Relaxed surfaces of Sr2Si (Pnma)

Miller indices refer to the conventional cell with roughly a = 8.1 Å, b = 5.2 Å, c = 9.5 Å. A slab's termination, or an adsorbate's site, needn't be the most stable one. Unless it was free, the lattice is the bulk crystal's, which may come from another functional.

A (001) slab (8 Si and 16 Sr atoms), relaxed in r2SCAN:
24
Lattice="5.1424 0 0 0 8.132 0 0 0 33.1028" pbc="T T F"
Sr 3.857 0.339 7.811
Sr 1.286 5.109 8.475
Si 1.286 1.973 8.613
Sr 3.857 2.908 10.209
Si 3.857 6.118 10.196
Sr 1.286 0.031 11.016
Sr 1.286 4.118 12.532
Si 3.857 1.996 13.249
Sr 3.857 6.877 13.363
Sr 1.286 1.185 14.932
Si 1.286 6.095 15.097
Sr 3.857 3.91 15.838
Sr 3.857 7.976 17.265
Si 1.286 2.029 18.006
Sr 1.286 5.251 18.17
Sr 3.857 2.811 19.74
Si 3.857 6.062 19.854
Sr 1.286 0.052 20.571
Sr 1.286 4.097 22.087
Si 3.857 2.052 22.907
Sr 3.857 6.974 22.894
Si 1.286 6.038 24.489
Sr 1.286 1.043 24.628
Sr 3.857 4.405 25.291

A (100) slab (8 Si and 16 Sr atoms), relaxed in r2SCAN:
24
Lattice="5.1424 0 0 0 9.5801 0 0 0 31.36" pbc="T T F"
Sr 1.286 6.553 8.068
Sr 1.286 0.902 8.498
Si 3.857 8.394 9.267
Si 1.286 3.722 9.796
Sr 3.857 5.286 10.43
Sr 3.857 1.541 11.31
Sr 1.286 7.796 11.779
Sr 1.286 3.924 12.932
Si 1.286 0.84 13.619
Si 3.857 5.765 13.675
Sr 3.857 8.826 14.49
Sr 3.857 3.122 15.575
Sr 1.286 6.458 15.785
Sr 1.286 0.754 16.87
Si 1.286 3.815 17.685
Si 3.857 8.74 17.741
Sr 3.857 5.656 18.428
Sr 3.857 1.784 19.581
Sr 1.286 8.039 20.05
Sr 1.286 4.294 20.93
Si 3.857 5.858 21.564
Si 1.286 1.187 22.093
Sr 3.857 8.678 22.862
Sr 3.857 3.027 23.292

A (011) slab (12 Si and 24 Sr atoms), relaxed in r2SCAN:
36
Lattice="8.132 0 0 0 10.873 0 0 0 28.3034" pbc="T T F"
Sr 4.737 4.429 8.106
Sr 7.461 9.865 8.106
Sr 2.639 1.37 8.79
Sr 1.427 6.806 8.79
Si 5.84 1.525 9.175
Si 6.358 6.961 9.175
Si 2.316 4.148 10.256
Sr 7.319 4.13 10.306
Si 1.75 9.585 10.256
Sr 4.879 9.567 10.306
Sr 8.043 0.809 11.687
Sr 4.155 6.246 11.687
Sr 4.272 2.191 12.135
Sr 7.926 7.627 12.135
Sr 1.318 4.302 13.338
Sr 2.748 9.738 13.338
Si 6.264 4.451 13.46
Si 5.933 9.888 13.46
Si 1.868 1.558 14.843
Si 2.198 6.994 14.843
Sr 6.814 1.707 14.965
Sr 5.384 7.144 14.965
Sr 3.86 3.818 16.168
Sr 0.206 9.255 16.168
Sr 0.089 5.199 16.617
Sr 3.977 10.636 16.617
Sr 0.813 1.879 17.998
Si 5.816 1.861 18.048
Sr 3.253 7.315 17.998
Si 6.382 7.297 18.048
Si 2.292 4.484 19.128
Si 1.774 9.921 19.128
Sr 5.493 4.639 19.513
Sr 6.705 10.075 19.513
Sr 3.395 1.58 20.198
Sr 0.671 7.017 20.198

A (102) slab (12 Si and 24 Sr atoms), relaxed in r2SCAN:
36
Lattice="5.1424 0 0 0 18.8758 0 0 0 27.8353" pbc="T T F"
Sr 1.286 16.741 7.822
Sr 3.857 1.011 8.461
Sr 3.857 9.064 8.504
Sr 3.857 5.18 9.057
Si 1.286 7.272 9.546
Si 3.857 16.853 9.534
Si 1.286 2.329 9.884
Si 3.857 11.652 10.275
Sr 1.286 13.649 10.361
Sr 1.286 10.084 11.101
Sr 1.286 18.197 11.367
Sr 1.286 5.015 11.773
Sr 3.857 2.142 11.882
Sr 3.857 7.797 12.417
Sr 3.857 15.681 12.592
Sr 3.857 11.942 13.3
Si 3.857 4.788 13.634
Si 1.286 14.239 13.816
Si 3.857 18.65 14.019
Si 1.286 9.225 14.201
Sr 1.286 2.072 14.535
Sr 1.286 17.208 15.243
Sr 1.286 6.217 15.419
Sr 1.286 11.872 15.953
Sr 3.857 8.998 16.063
Sr 3.857 14.693 16.469
Sr 3.857 3.93 16.734
Sr 3.857 0.364 17.474
Si 1.286 2.361 17.56
Si 3.857 11.685 17.951
Si 3.857 6.741 18.289
Si 1.286 16.036 18.301
Sr 1.286 8.834 18.779
Sr 1.286 4.95 19.331
Sr 1.286 13.002 19.375
Sr 3.857 16.149 20.014
